Relaxed structures from a DFT study of these cases:
- a single Mo adatom on Si(111), with one CH3 on each top Si atom
- a 2-atom Mo cluster on Si(111), with one CH3 on each top Si atom
- a 3-atom Mo cluster on Si(111), with one CH3 on each top Si atom
- a 4-atom Mo cluster on Si(111), with one CH3 on each top Si atom
- a 5-atom Mo cluster on Si(111), with one CH3 on each top Si atom
- a 6-atom Mo cluster on Si(111), with one CH3 on each top Si atom

They can include metastable forms and reference structures, such as a clean host or a free molecule. Learned potentials proposed many of the starting structures, and made any amorphous part.

A slab (C9H36Mo3Si54, net moment 2 μB), relaxed in r2SCAN+rVV10 with the first 27 atoms held:
102
Lattice="11.531 0 0 -5.7655 9.9861 0 0 0 29.4" pbc="T T F"
H 1.919 1.111 2
H 5.762 1.111 2
H 9.606 1.111 2
H -0.003 4.44 2
H 3.841 4.44 2
H 7.684 4.44 2
H -1.925 7.769 2
H 1.919 7.769 2
H 5.762 7.769 2
Si 1.919 1.111 3.496
Si 5.762 1.111 3.496
Si 9.606 1.111 3.496
Si -0.003 4.44 3.496
Si 3.841 4.44 3.496
Si 7.684 4.44 3.496
Si -1.925 7.769 3.496
Si 1.919 7.769 3.496
Si 5.762 7.769 3.496
Si 3.841 0.002 4.28
Si 7.684 0.002 4.28
Si 11.528 0.002 4.28
Si 1.919 3.33 4.28
Si 5.762 3.33 4.28
Si 9.606 3.33 4.28
Si -0.003 6.659 4.28
Si 3.841 6.659 4.28
Si 7.684 6.659 4.28
Si -0.001 0.003 6.63
Si 3.84 0.001 6.63
Si 7.684 0.005 6.625
Si 1.919 3.33 6.629
Si 5.763 3.329 6.627
Si 9.605 3.329 6.627
Si -0.003 6.658 6.629
Si 3.84 6.66 6.629
Si 7.684 6.66 6.63
Si -0.004 2.223 7.412
Si 3.842 2.221 7.412
Si 7.683 2.221 7.415
Si -1.926 5.547 7.41
Si 1.919 5.549 7.413
Si 5.761 5.548 7.409
Si -3.847 8.877 7.421
Si -0.001 8.879 7.405
Si 3.839 8.882 7.406
Si -0.003 2.222 9.761
Si 3.843 2.222 9.761
Si 7.683 2.222 9.766
Si -1.924 5.543 9.76
Si 1.919 5.549 9.764
Si 5.762 5.541 9.759
Si -3.841 8.885 9.778
Si 0.007 8.887 9.752
Si 3.831 8.889 9.753
Si -1.907 7.765 10.529
Si 5.751 7.769 10.519
Si 1.92 1.123 10.555
Si 5.761 1.113 10.56
Si 9.607 1.117 10.558
Si -0.002 4.44 10.556
Si 3.839 4.439 10.556
Si 7.684 4.44 10.558
Si 1.919 7.768 10.552
C -1.859 7.741 12.441
C 5.677 7.763 12.436
C 1.918 1.148 12.456
C 5.757 1.09 12.464
C 9.606 1.128 12.463
C -0.003 4.446 12.463
C 3.837 4.43 12.463
C 7.664 4.426 12.459
C 1.928 7.772 12.46
H 6.376 0.276 12.846
H 2.333 2.084 12.834
H 9.985 2.078 12.844
H 6.656 4.238 12.835
H -1.219 6.93 12.795
H 2.505 6.931 12.849
H 6.301 6.93 12.81
H -2.887 7.571 12.812
H 4.643 7.638 12.77
H -1.49 8.693 12.834
H 2.366 8.693 12.85
H 6.067 8.727 12.82
H 2.508 0.33 12.879
H 10.237 0.337 12.872
H 0.906 1.045 12.855
H 4.748 0.953 12.86
H 8.597 0.991 12.856
H 6.15 2.023 12.87
H 0.572 3.607 12.858
H 4.422 3.595 12.852
H 8.314 3.644 12.855
H 2.821 4.337 12.851
H -1.019 4.371 12.856
H 0.44 5.366 12.851
H 4.265 5.35 12.864
H 7.99 5.379 12.885
H 0.916 7.692 12.859
Mo 6.494 7.861 14.902
Mo -2.896 7.838 15.149
Mo -3.77 9.664 15.909

A slab (C9H36Mo3Si54, net moment 2 μB), relaxed in r2SCAN+rVV10 with the first 27 atoms held:
102
Lattice="11.531 0 0 -5.7655 9.9861 0 0 0 29.4" pbc="T T F"
H 1.919 1.111 2
H 5.762 1.111 2
H 9.606 1.111 2
H -0.003 4.44 2
H 3.841 4.44 2
H 7.684 4.44 2
H -1.925 7.769 2
H 1.919 7.769 2
H 5.762 7.769 2
Si 1.919 1.111 3.496
Si 5.762 1.111 3.496
Si 9.606 1.111 3.496
Si -0.003 4.44 3.496
Si 3.841 4.44 3.496
Si 7.684 4.44 3.496
Si -1.925 7.769 3.496
Si 1.919 7.769 3.496
Si 5.762 7.769 3.496
Si 3.841 0.002 4.28
Si 7.684 0.002 4.28
Si 11.528 0.002 4.28
Si 1.919 3.33 4.28
Si 5.762 3.33 4.28
Si 9.606 3.33 4.28
Si -0.003 6.659 4.28
Si 3.841 6.659 4.28
Si 7.684 6.659 4.28
Si 3.842 0.002 6.628
Si 7.687 0.001 6.626
Si 11.524 0.001 6.624
Si 1.918 3.329 6.628
Si 5.762 3.33 6.628
Si 9.604 3.332 6.63
Si -0.004 6.658 6.63
Si 3.841 6.659 6.627
Si 7.684 6.659 6.63
Si -0.006 2.219 7.406
Si 3.84 2.221 7.413
Si 7.683 2.218 7.411
Si 1.92 5.549 7.411
Si 5.761 5.55 7.412
Si -1.925 5.55 7.422
Si -3.85 8.881 7.403
Si 0.001 8.878 7.409
Si 3.842 8.877 7.415
Si -3.86 8.885 9.749
Si -0.008 2.211 9.754
Si 3.842 2.221 9.763
Si 7.685 2.218 9.758
Si -1.929 5.546 9.778
Si 5.763 5.55 9.76
Si 1.925 5.551 9.76
Si 0.009 8.883 9.757
Si 3.842 8.877 9.766
Si 0.005 4.429 10.531
Si -1.928 7.786 10.51
Si 1.918 1.114 10.551
Si 5.764 1.113 10.556
Si 9.602 1.109 10.559
Si 3.844 4.439 10.555
Si 7.675 4.433 10.554
Si 1.923 7.766 10.56
Si 5.764 7.766 10.558
C 0.031 4.39 12.447
C -1.932 7.858 12.425
C 1.897 1.125 12.459
C 5.755 1.102 12.463
C 9.592 1.102 12.463
C 3.846 4.437 12.462
C 7.647 4.401 12.454
C 1.954 7.755 12.461
C 5.791 7.769 12.462
H 0.878 1.044 12.839
H 4.734 1.042 12.847
H 8.578 0.961 12.842
H 2.329 2.048 12.848
H 0.652 3.569 12.81
H 8.242 3.573 12.845
H -0.993 4.257 12.829
H 6.626 4.284 12.823
H 0.435 5.343 12.817
H 2.62 6.972 12.829
H -1.205 7.094 12.785
H -2.938 7.64 12.805
H 6.189 8.71 12.847
H -1.61 8.847 12.76
H 2.471 0.292 12.868
H 6.313 0.25 12.857
H 10.208 0.291 12.856
H 6.206 2.011 12.864
H 9.968 2.04 12.876
H 4.432 3.603 12.851
H 2.832 4.348 12.856
H 8.054 5.317 12.895
H 4.276 5.36 12.856
H 6.412 6.959 12.853
H 0.968 7.568 12.899
H 4.786 7.644 12.869
H 2.313 8.707 12.855
Mo -1.646 7.056 14.908
Mo -0.62 5.197 15.11
Mo -2.661 5.079 15.886

A slab (C9H36Mo3Si54, net moment 2 μB), relaxed in r2SCAN+rVV10 with the first 27 atoms held:
102
Lattice="11.531 0 0 -5.7655 9.9861 0 0 0 29.4" pbc="T T F"
H 1.919 1.111 2
H 5.762 1.111 2
H 9.606 1.111 2
H -0.003 4.44 2
H 3.841 4.44 2
H 7.684 4.44 2
H -1.925 7.769 2
H 1.919 7.769 2
H 5.762 7.769 2
Si 1.919 1.111 3.496
Si 5.762 1.111 3.496
Si 9.606 1.111 3.496
Si -0.003 4.44 3.496
Si 3.841 4.44 3.496
Si 7.684 4.44 3.496
Si -1.925 7.769 3.496
Si 1.919 7.769 3.496
Si 5.762 7.769 3.496
Si 3.841 0.002 4.28
Si 7.684 0.002 4.28
Si 11.528 0.002 4.28
Si 1.919 3.33 4.28
Si 5.762 3.33 4.28
Si 9.606 3.33 4.28
Si -0.003 6.659 4.28
Si 3.841 6.659 4.28
Si 7.684 6.659 4.28
Si 3.837 0 6.629
Si 7.683 0.001 6.63
Si 11.526 0.002 6.63
Si 1.916 3.333 6.63
Si 5.761 3.327 6.63
Si 9.604 3.331 6.627
Si -3.843 6.657 6.625
Si -0.004 6.66 6.627
Si 3.843 6.659 6.63
Si -0.007 2.223 7.411
Si 3.836 2.22 7.413
Si 7.684 2.22 7.414
Si -1.923 5.549 7.413
Si 5.768 5.548 7.405
Si 1.918 5.553 7.411
Si -3.85 8.873 7.408
Si -0.007 8.878 7.412
Si 3.84 8.878 7.416
Si -0.012 2.227 9.76
Si 3.834 2.219 9.765
Si 7.689 2.226 9.766
Si -1.922 5.551 9.764
Si 1.908 5.557 9.761
Si 5.774 5.553 9.753
Si -3.85 8.87 9.757
Si -0.007 8.874 9.762
Si 3.839 8.879 9.767
Si 1.903 1.103 10.532
Si 5.764 1.112 10.533
Si 3.842 4.451 10.511
Si 9.607 1.11 10.56
Si -0.002 4.442 10.562
Si 7.69 4.441 10.56
Si -1.93 7.768 10.559
Si 1.915 7.775 10.559
Si 5.759 7.765 10.557
C 1.843 1.033 12.433
C 5.732 1.1 12.441
C 3.884 4.473 12.414
C 9.624 1.111 12.468
C 7.75 4.423 12.463
C 0.024 4.469 12.466
C -1.959 7.75 12.464
C 5.74 7.715 12.463
C 1.88 7.806 12.465
H 2.548 0.303 12.838
H 0.847 0.744 12.776
H 4.741 0.76 12.797
H 8.415 3.63 12.811
H 4.779 3.931 12.779
H 0.394 5.428 12.833
H 3.994 5.478 12.821
H 6.288 6.849 12.837
H -2.979 7.624 12.832
H 4.716 7.647 12.836
H 0.855 7.74 12.835
H 2.313 8.733 12.845
H 10.159 0.241 12.854
H 6.446 0.398 12.872
H 8.611 1.085 12.874
H 2.025 2.025 12.904
H 10.116 2.005 12.856
H 5.97 2.087 12.867
H 0.676 3.694 12.876
H 2.955 4.059 12.853
H 6.774 4.248 12.918
H -0.974 4.317 12.879
H 8.129 5.369 12.853
H -1.359 6.927 12.857
H 2.44 6.975 12.896
H 6.193 8.609 12.894
H -1.568 8.676 12.89
Mo 3.885 2.418 14.146
Mo 2.097 2.196 15.818
Mo 4.008 2.886 16.331

A slab (C9H36Mo3Si54), relaxed in r2SCAN+rVV10 with the first 27 atoms held:
102
Lattice="11.531 0 0 -5.7655 9.9861 0 0 0 29.4" pbc="T T F"
H 1.919 1.111 2
H 5.762 1.111 2
H 9.606 1.111 2
H -0.003 4.44 2
H 3.841 4.44 2
H 7.684 4.44 2
H -1.925 7.769 2
H 1.919 7.769 2
H 5.762 7.769 2
Si 1.919 1.111 3.496
Si 5.762 1.111 3.496
Si 9.606 1.111 3.496
Si -0.003 4.44 3.496
Si 3.841 4.44 3.496
Si 7.684 4.44 3.496
Si -1.925 7.769 3.496
Si 1.919 7.769 3.496
Si 5.762 7.769 3.496
Si 3.841 0.002 4.28
Si 7.684 0.002 4.28
Si 11.528 0.002 4.28
Si 1.919 3.33 4.28
Si 5.762 3.33 4.28
Si 9.606 3.33 4.28
Si -0.003 6.659 4.28
Si 3.841 6.659 4.28
Si 7.684 6.659 4.28
Si 0.002 0.014 6.633
Si 3.842 0.004 6.624
Si 1.916 3.331 6.634
Si 5.761 3.331 6.626
Si 9.607 3.317 6.637
Si -0.022 6.65 6.641
Si 3.838 6.664 6.607
Si 7.678 6.661 6.634
Si 1.917 9.972 6.621
Si 3.843 2.221 7.409
Si 7.681 2.204 7.393
Si -1.95 5.527 7.446
Si 1.923 5.56 7.389
Si 5.75 5.555 7.391
Si -3.842 8.884 7.41
Si -0.01 8.876 7.411
Si 3.848 8.876 7.391
Si -0.002 2.228 7.455
Si 7.702 2.236 9.736
Si 1.96 5.578 9.722
Si 5.752 5.589 9.725
Si 3.86 8.896 9.725
Si 0.01 2.245 9.826
Si 3.858 2.242 9.755
Si -1.887 5.573 9.813
Si -3.832 8.895 9.756
Si 0.019 8.908 9.758
Si 5.785 1.143 10.543
Si 3.856 4.457 10.534
Si -1.901 7.797 10.543
Si 1.941 7.795 10.524
Si 5.777 7.794 10.538
Si 1.947 1.125 10.563
Si 9.617 1.108 10.567
Si 0.068 4.486 10.571
Si 7.563 4.441 10.653
H 9.56 3.389 11.996
Mo 7.915 2.591 12.407
C 3.797 4.364 12.432
Mo -2.28 5.137 12.402
C 5.823 7.812 12.439
C 1.902 7.861 12.428
C 9.7 0.797 12.471
C 1.984 1.116 12.468
C 5.72 1.137 12.459
C 0.324 4.624 12.466
C 7.09 4.714 12.471
C -1.938 7.863 12.458
H 1.307 5.06 12.645
H 6.185 5.304 12.603
H 3.923 9.704 12.624
H 2.965 3.735 12.749
H -2.438 8.795 12.735
H 5.375 0.15 12.783
H 2.997 0.963 12.841
H 10.644 1.196 12.84
H 5.016 1.875 12.837
H 4.72 3.929 12.814
H 1.068 7.281 12.824
H 6.749 7.355 12.789
H 5.772 8.829 12.823
H 1.782 8.892 12.765
H 1.353 0.326 12.875
H 1.628 2.066 12.868
H 3.672 5.347 12.891
H 4.992 7.25 12.869
H 2.819 7.469 12.87
H -0.956 7.867 12.927
H 0.268 3.659 12.964
H -0.317 5.343 13.04
H -2.597 7.124 12.976
H 6.667 1.188 13.092
H 8.902 1.089 13.231
Mo 8.094 3.989 14.104
H -2.12 5.408 14.21

A slab (C9H36Mo3Si54, net moment 1.6 μB), relaxed in PBEsol with the first 27 atoms held:
102
Lattice="11.531 0 0 -5.7655 9.9861 0 0 0 29.4" pbc="T T F"
H 1.919 1.111 2
H 5.762 1.111 2
H 9.606 1.111 2
H -0.003 4.44 2
H 3.841 4.44 2
H 7.684 4.44 2
H -1.925 7.769 2
H 1.919 7.769 2
H 5.762 7.769 2
Si 1.919 1.111 3.496
Si 5.762 1.111 3.496
Si 9.606 1.111 3.496
Si -0.003 4.44 3.496
Si 3.841 4.44 3.496
Si 7.684 4.44 3.496
Si -1.925 7.769 3.496
Si 1.919 7.769 3.496
Si 5.762 7.769 3.496
Si 3.841 0.002 4.28
Si 7.684 0.002 4.28
Si 11.528 0.002 4.28
Si 1.919 3.33 4.28
Si 5.762 3.33 4.28
Si 9.606 3.33 4.28
Si -0.003 6.659 4.28
Si 3.841 6.659 4.28
Si 7.684 6.659 4.28
Si 0.001 0.001 6.627
Si 7.683 0.008 6.62
Si 1.921 3.33 6.624
Si 5.764 3.328 6.621
Si 9.604 3.328 6.621
Si -0.003 6.657 6.623
Si 3.838 6.661 6.623
Si 7.683 6.661 6.627
Si -1.928 9.985 6.627
Si -0.004 2.222 7.391
Si 3.844 2.219 7.391
Si 7.684 2.223 7.403
Si -1.926 5.546 7.389
Si 1.919 5.549 7.394
Si 5.76 5.547 7.387
Si -3.848 8.876 7.419
Si 0 8.879 7.385
Si 3.838 8.883 7.388
Si -0.013 2.227 9.734
Si 3.853 2.223 9.734
Si -1.924 5.537 9.734
Si 1.919 5.549 9.738
Si 5.759 5.533 9.731
Si 0.019 8.893 9.728
Si 3.825 8.894 9.731
Si 7.685 2.225 9.751
Si -3.845 8.882 9.78
Si 1.919 1.138 10.505
Si 5.765 1.114 10.538
Si 9.607 1.118 10.539
Si 0.001 4.442 10.528
Si 3.835 4.437 10.528
Si 7.683 4.446 10.536
Si -1.892 7.762 10.485
Si 1.922 7.765 10.527
Si 5.734 7.758 10.483
C 5.781 1.079 12.442
C 9.612 1.148 12.444
C 1.929 1.203 12.422
C 0 4.446 12.437
C 3.825 4.413 12.437
C 7.646 4.444 12.443
C -1.82 7.671 12.408
C 5.618 7.697 12.406
C 1.93 7.766 12.437
H -1.16 6.844 12.716
H -2.883 7.455 12.727
H 4.577 7.499 12.713
H 6.497 0.325 12.807
H 2.622 0.405 12.79
H 8.608 0.942 12.845
H 0.908 1.022 12.806
H 9.921 2.14 12.81
H 2.294 2.175 12.787
H 0.591 3.606 12.833
H 4.422 3.571 12.824
H 6.64 4.183 12.807
H 2.798 4.307 12.819
H -1.023 4.353 12.834
H 0.44 5.378 12.829
H 2.505 6.91 12.827
H 6.296 6.884 12.753
H 0.907 7.688 12.837
H -1.463 8.643 12.82
H 2.376 8.692 12.833
H 5.941 8.711 12.786
H 10.306 0.408 12.878
H 4.793 0.828 12.865
H 6.085 2.054 12.855
H 8.353 3.707 12.854
H 4.243 5.343 12.853
H 7.907 5.432 12.864
Mo 6.475 8.066 14.734
Mo -2.68 8.041 14.752
Mo -3.806 9.841 14.935

A slab (C9H36Mo3Si54, net moment 1.9 μB), relaxed in rev-vdW-DF2 with the first 27 atoms held:
102
Lattice="11.531 0 0 -5.7655 9.9861 0 0 0 29.4" pbc="T T F"
H 1.919 1.111 2
H 5.762 1.111 2
H 9.606 1.111 2
H -0.003 4.44 2
H 3.841 4.44 2
H 7.684 4.44 2
H -1.925 7.769 2
H 1.919 7.769 2
H 5.762 7.769 2
Si 1.919 1.111 3.496
Si 5.762 1.111 3.496
Si 9.606 1.111 3.496
Si -0.003 4.44 3.496
Si 3.841 4.44 3.496
Si 7.684 4.44 3.496
Si -1.925 7.769 3.496
Si 1.919 7.769 3.496
Si 5.762 7.769 3.496
Si 3.841 0.002 4.28
Si 7.684 0.002 4.28
Si 11.528 0.002 4.28
Si 1.919 3.33 4.28
Si 5.762 3.33 4.28
Si 9.606 3.33 4.28
Si -0.003 6.659 4.28
Si 3.841 6.659 4.28
Si 7.684 6.659 4.28
Si -0.001 0.003 6.637
Si 3.84 0.002 6.637
Si 7.684 0.005 6.633
Si 1.92 3.33 6.636
Si 5.763 3.329 6.634
Si 9.605 3.329 6.635
Si -0.003 6.658 6.636
Si 3.84 6.66 6.636
Si 7.684 6.66 6.637
Si -0.003 2.223 7.425
Si 3.842 2.221 7.425
Si 7.684 2.221 7.429
Si -1.925 5.548 7.424
Si 1.919 5.549 7.426
Si 5.762 5.548 7.422
Si -3.846 8.877 7.433
Si 0 8.879 7.42
Si 3.839 8.882 7.419
Si -0.002 2.223 9.78
Si 3.844 2.222 9.781
Si 7.683 2.222 9.786
Si -1.923 5.543 9.78
Si 1.92 5.55 9.783
Si 5.762 5.541 9.779
Si -3.839 8.886 9.796
Si 0.007 8.886 9.774
Si 3.83 8.89 9.774
Si 5.752 7.77 10.539
Si 1.921 1.122 10.578
Si 5.762 1.113 10.585
Si 9.608 1.119 10.582
Si 0 4.44 10.581
Si 3.839 4.439 10.581
Si 7.685 4.441 10.581
Si -1.909 7.765 10.556
Si 1.92 7.768 10.577
C 1.919 1.139 12.49
C 5.757 1.092 12.499
C 9.607 1.125 12.498
C -0.001 4.443 12.499
C 3.836 4.431 12.498
C 7.668 4.431 12.493
C -1.854 7.746 12.48
C 1.928 7.772 12.496
C 5.686 7.758 12.473
H -1.201 6.934 12.832
H 6.299 6.905 12.836
H 4.643 7.65 12.808
H 2.532 0.326 12.909
H 6.396 0.285 12.886
H 10.26 0.339 12.904
H 4.742 0.936 12.895
H 0.902 1.014 12.889
H 8.595 0.963 12.893
H 6.134 2.041 12.907
H 2.317 2.089 12.875
H 9.97 2.088 12.885
H 0.591 3.606 12.895
H 4.451 3.608 12.891
H 8.349 3.667 12.893
H 6.66 4.212 12.875
H 2.816 4.306 12.888
H -1.023 4.351 12.894
H 0.432 5.375 12.891
H 4.238 5.372 12.901
H 7.971 5.403 12.914
H 2.524 6.934 12.888
H -2.882 7.573 12.868
H 0.91 7.672 12.897
H -1.483 8.706 12.869
H 2.352 8.707 12.889
H 6.101 8.722 12.854
Mo 6.446 7.877 14.98
Mo -2.93 7.774 15.303
Mo -3.773 9.596 16.031

A slab (C9H36Mo3Si54), relaxed in PBEsol with the first 27 atoms held:
102
Lattice="11.531 0 0 -5.7655 9.9861 0 0 0 29.4" pbc="T T F"
H 1.919 1.111 2
H 5.762 1.111 2
H 9.606 1.111 2
H -0.003 4.44 2
H 3.841 4.44 2
H 7.684 4.44 2
H -1.925 7.769 2
H 1.919 7.769 2
H 5.762 7.769 2
Si 1.919 1.111 3.496
Si 5.762 1.111 3.496
Si 9.606 1.111 3.496
Si -0.003 4.44 3.496
Si 3.841 4.44 3.496
Si 7.684 4.44 3.496
Si -1.925 7.769 3.496
Si 1.919 7.769 3.496
Si 5.762 7.769 3.496
Si 3.841 0.002 4.28
Si 7.684 0.002 4.28
Si 11.528 0.002 4.28
Si 1.919 3.33 4.28
Si 5.762 3.33 4.28
Si 9.606 3.33 4.28
Si -0.003 6.659 4.28
Si 3.841 6.659 4.28
Si 7.684 6.659 4.28
Si 3.835 0.023 6.635
Si 7.681 0.001 6.623
Si 11.524 0.001 6.623
Si 1.929 3.325 6.635
Si 5.755 3.327 6.633
Si 9.605 3.331 6.619
Si -3.836 6.654 6.617
Si -0.001 6.658 6.616
Si 3.846 6.659 6.623
Si -0.006 2.223 7.39
Si 7.683 2.221 7.396
Si -1.914 5.548 7.401
Si 1.921 5.553 7.392
Si 5.774 5.55 7.394
Si -3.847 8.872 7.38
Si -0.011 8.877 7.384
Si 3.836 8.877 7.399
Si 3.843 2.231 7.482
Si -0.033 2.22 9.73
Si 7.689 2.229 9.74
Si -1.91 5.545 9.747
Si 1.913 5.549 9.736
Si 5.784 5.548 9.737
Si -3.86 8.838 9.716
Si -0.011 8.86 9.723
Si 3.832 8.873 9.744
Si 3.809 2.208 9.883
Si 1.851 1.056 10.501
Si 5.784 1.094 10.513
Si 9.593 1.104 10.531
Si 0.01 4.429 10.54
Si 7.703 4.44 10.538
Si 3.858 4.476 10.534
Si -1.933 7.764 10.53
Si 1.909 7.768 10.531
Si 5.75 7.76 10.528
C 1.747 1.012 12.408
C 5.845 0.986 12.419
C 9.597 1.11 12.44
C 0.095 4.445 12.442
C 7.782 4.422 12.431
C 3.878 4.8 12.418
C -1.974 7.757 12.435
C 1.839 7.83 12.441
C 5.741 7.789 12.436
H 3.903 5.888 12.584
H 2.361 1.952 12.687
H 2.229 0.098 12.798
H 6.489 0.17 12.779
H 10.178 0.262 12.836
H 4.823 0.692 12.841
H 8.573 1.038 12.837
H 0.708 1.087 12.767
H 10.04 2.041 12.829
H 0.866 3.739 12.801
H 8.6 3.764 12.764
H 0.363 5.448 12.809
H 7.972 5.428 12.834
H -1.288 7 12.846
H -2.989 7.517 12.792
H 0.792 7.837 12.786
H 4.711 7.75 12.826
H 2.332 8.74 12.819
H 6.2 8.719 12.808
H 6.851 4.036 12.901
H -0.867 4.165 12.9
H 2.963 4.42 12.937
H 6.298 6.937 12.858
H 2.331 6.964 12.907
H -1.695 8.737 12.856
H 6.286 1.873 13.015
Mo 4.465 2.708 13.092
H 4.825 4.578 13.101
Mo 2.85 1.859 14.725
Mo 4.594 2.749 15.373

A slab (C9H36Mo3Si54, net moment 1.9 μB), relaxed in rev-vdW-DF2 with the first 27 atoms held:
102
Lattice="11.531 0 0 -5.7655 9.9861 0 0 0 29.4" pbc="T T F"
H 1.919 1.111 2
H 5.762 1.111 2
H 9.606 1.111 2
H -0.003 4.44 2
H 3.841 4.44 2
H 7.684 4.44 2
H -1.925 7.769 2
H 1.919 7.769 2
H 5.762 7.769 2
Si 1.919 1.111 3.496
Si 5.762 1.111 3.496
Si 9.606 1.111 3.496
Si -0.003 4.44 3.496
Si 3.841 4.44 3.496
Si 7.684 4.44 3.496
Si -1.925 7.769 3.496
Si 1.919 7.769 3.496
Si 5.762 7.769 3.496
Si 3.841 0.002 4.28
Si 7.684 0.002 4.28
Si 11.528 0.002 4.28
Si 1.919 3.33 4.28
Si 5.762 3.33 4.28
Si 9.606 3.33 4.28
Si -0.003 6.659 4.28
Si 3.841 6.659 4.28
Si 7.684 6.659 4.28
Si 3.835 0.003 6.637
Si 7.683 0 6.636
Si 11.526 0.001 6.636
Si 1.916 3.333 6.638
Si 5.761 3.327 6.638
Si 9.605 3.33 6.635
Si -3.841 6.656 6.632
Si -0.003 6.66 6.632
Si 3.845 6.66 6.636
Si -0.005 2.221 7.424
Si 3.836 2.222 7.432
Si 7.684 2.219 7.425
Si -1.92 5.547 7.426
Si 5.77 5.548 7.42
Si 1.919 5.555 7.419
Si -3.85 8.873 7.419
Si -0.008 8.878 7.418
Si 3.84 8.878 7.428
Si -0.012 2.224 9.78
Si 3.832 2.218 9.796
Si 7.692 2.225 9.782
Si -1.922 5.548 9.783
Si 1.903 5.559 9.774
Si 5.775 5.553 9.774
Si -3.852 8.867 9.773
Si -0.011 8.867 9.772
Si 3.838 8.877 9.785
Si 5.766 1.103 10.544
Si 3.837 4.458 10.532
Si 1.901 1.098 10.561
Si 9.606 1.108 10.585
Si 0 4.439 10.585
Si 7.692 4.439 10.583
Si -1.932 7.765 10.58
Si 1.912 7.776 10.581
Si 5.757 7.765 10.582
C 3.878 4.543 12.448
C 1.846 1.013 12.475
C 5.745 1.084 12.468
C 9.616 1.111 12.503
C 7.785 4.42 12.494
C 0.07 4.454 12.498
C -1.949 7.745 12.497
C 5.743 7.726 12.499
C 1.863 7.83 12.497
H 0.818 0.848 12.832
H 4.735 0.773 12.825
H 8.53 3.682 12.824
H 4.862 4.161 12.824
H 3.839 5.577 12.816
H 2.47 0.192 12.856
H 10.162 0.24 12.894
H 6.447 0.357 12.9
H 8.595 1.078 12.91
H 10.102 2.016 12.895
H 6.045 2.079 12.878
H 0.761 3.686 12.876
H 3.007 4.021 12.911
H -0.917 4.264 12.942
H 0.422 5.428 12.869
H 8.089 5.401 12.886
H -1.328 6.926 12.887
H 6.318 6.871 12.882
H -2.971 7.6 12.874
H 4.715 7.636 12.879
H 0.831 7.744 12.864
H 6.177 8.643 12.922
H -1.568 8.684 12.922
H 2.275 8.78 12.867
H 2.183 1.961 12.955
H 6.833 4.151 12.979
H 2.445 7.017 12.951
Mo 4.214 2.539 14.13
Mo 2.688 1.906 15.902
Mo 4.589 2.837 16.252

A slab (C9H36Mo4Si54), relaxed in r2SCAN+rVV10 with the first 27 atoms held:
103
Lattice="11.531 0 0 -5.7655 9.9861 0 0 0 29.4" pbc="T T F"
H 1.919 1.111 2
H 5.762 1.111 2
H 9.606 1.111 2
H -0.003 4.44 2
H 3.841 4.44 2
H 7.684 4.44 2
H -1.925 7.769 2
H 1.919 7.769 2
H 5.762 7.769 2
Si 1.919 1.111 3.496
Si 5.762 1.111 3.496
Si 9.606 1.111 3.496
Si -0.003 4.44 3.496
Si 3.841 4.44 3.496
Si 7.684 4.44 3.496
Si -1.925 7.769 3.496
Si 1.919 7.769 3.496
Si 5.762 7.769 3.496
Si 3.841 0.002 4.28
Si 7.684 0.002 4.28
Si 11.528 0.002 4.28
Si 1.919 3.33 4.28
Si 5.762 3.33 4.28
Si 9.606 3.33 4.28
Si -0.003 6.659 4.28
Si 3.841 6.659 4.28
Si 7.684 6.659 4.28
Si 3.837 0.003 6.633
Si 7.68 0.004 6.633
Si 11.525 0.004 6.634
Si 1.916 3.33 6.634
Si 5.758 3.333 6.632
Si 9.603 3.332 6.634
Si -0.005 6.661 6.633
Si 3.841 6.658 6.628
Si 7.681 6.662 6.632
Si -0.009 2.224 7.432
Si 3.837 2.223 7.426
Si 7.677 2.225 7.423
Si -1.931 5.554 7.423
Si 1.917 5.552 7.418
Si 5.758 5.553 7.427
Si -3.852 8.881 7.427
Si -0.009 8.881 7.427
Si 3.834 8.877 7.416
Si -0.004 2.222 9.789
Si 3.837 2.225 9.779
Si 7.672 2.23 9.774
Si -1.935 5.559 9.775
Si 1.925 5.556 9.768
Si 5.76 5.554 9.781
Si -3.851 8.883 9.78
Si -0.01 8.884 9.78
Si 3.836 8.869 9.765
Si 9.589 1.105 10.541
Si -0.005 4.456 10.547
Si 1.918 1.113 10.582
Si 5.755 1.117 10.582
Si 3.837 4.443 10.58
Si 7.679 4.447 10.581
Si -1.933 7.775 10.582
Si 1.909 7.773 10.572
Si 5.757 7.774 10.579
C 1.933 1.108 12.486
C 5.758 1.113 12.488
C 9.544 1.058 12.456
C 3.836 4.437 12.485
C 0.018 4.496 12.462
C 7.666 4.468 12.483
C -1.945 7.774 12.488
C 1.899 7.759 12.48
C 5.734 7.784 12.485
H 10.175 0.242 12.821
H 8.514 0.914 12.793
H 0.636 3.674 12.845
H 0.433 5.45 12.801
H 2.535 0.281 12.867
H 6.325 0.265 12.876
H 0.926 1.012 12.905
H 4.742 1.04 12.881
H 2.352 2.039 12.876
H 6.207 2.024 12.887
H 9.919 2.011 12.856
H 4.469 3.635 12.869
H 8.297 3.685 12.916
H 2.832 4.285 12.886
H 6.654 4.327 12.867
H -1.002 4.387 12.858
H 4.217 5.381 12.879
H 8.037 5.423 12.86
H -1.371 6.938 12.891
H 2.491 6.929 12.87
H 6.351 6.979 12.888
H 4.719 7.646 12.863
H -2.964 7.69 12.872
H 0.881 7.66 12.863
H -1.516 8.698 12.881
H 2.315 8.685 12.882
H 6.113 8.728 12.883
Mo 9.833 1.458 15.251
Mo -0.208 4.021 15.262
Mo 0.344 1.983 15.884
Mo 9.315 3.471 15.979
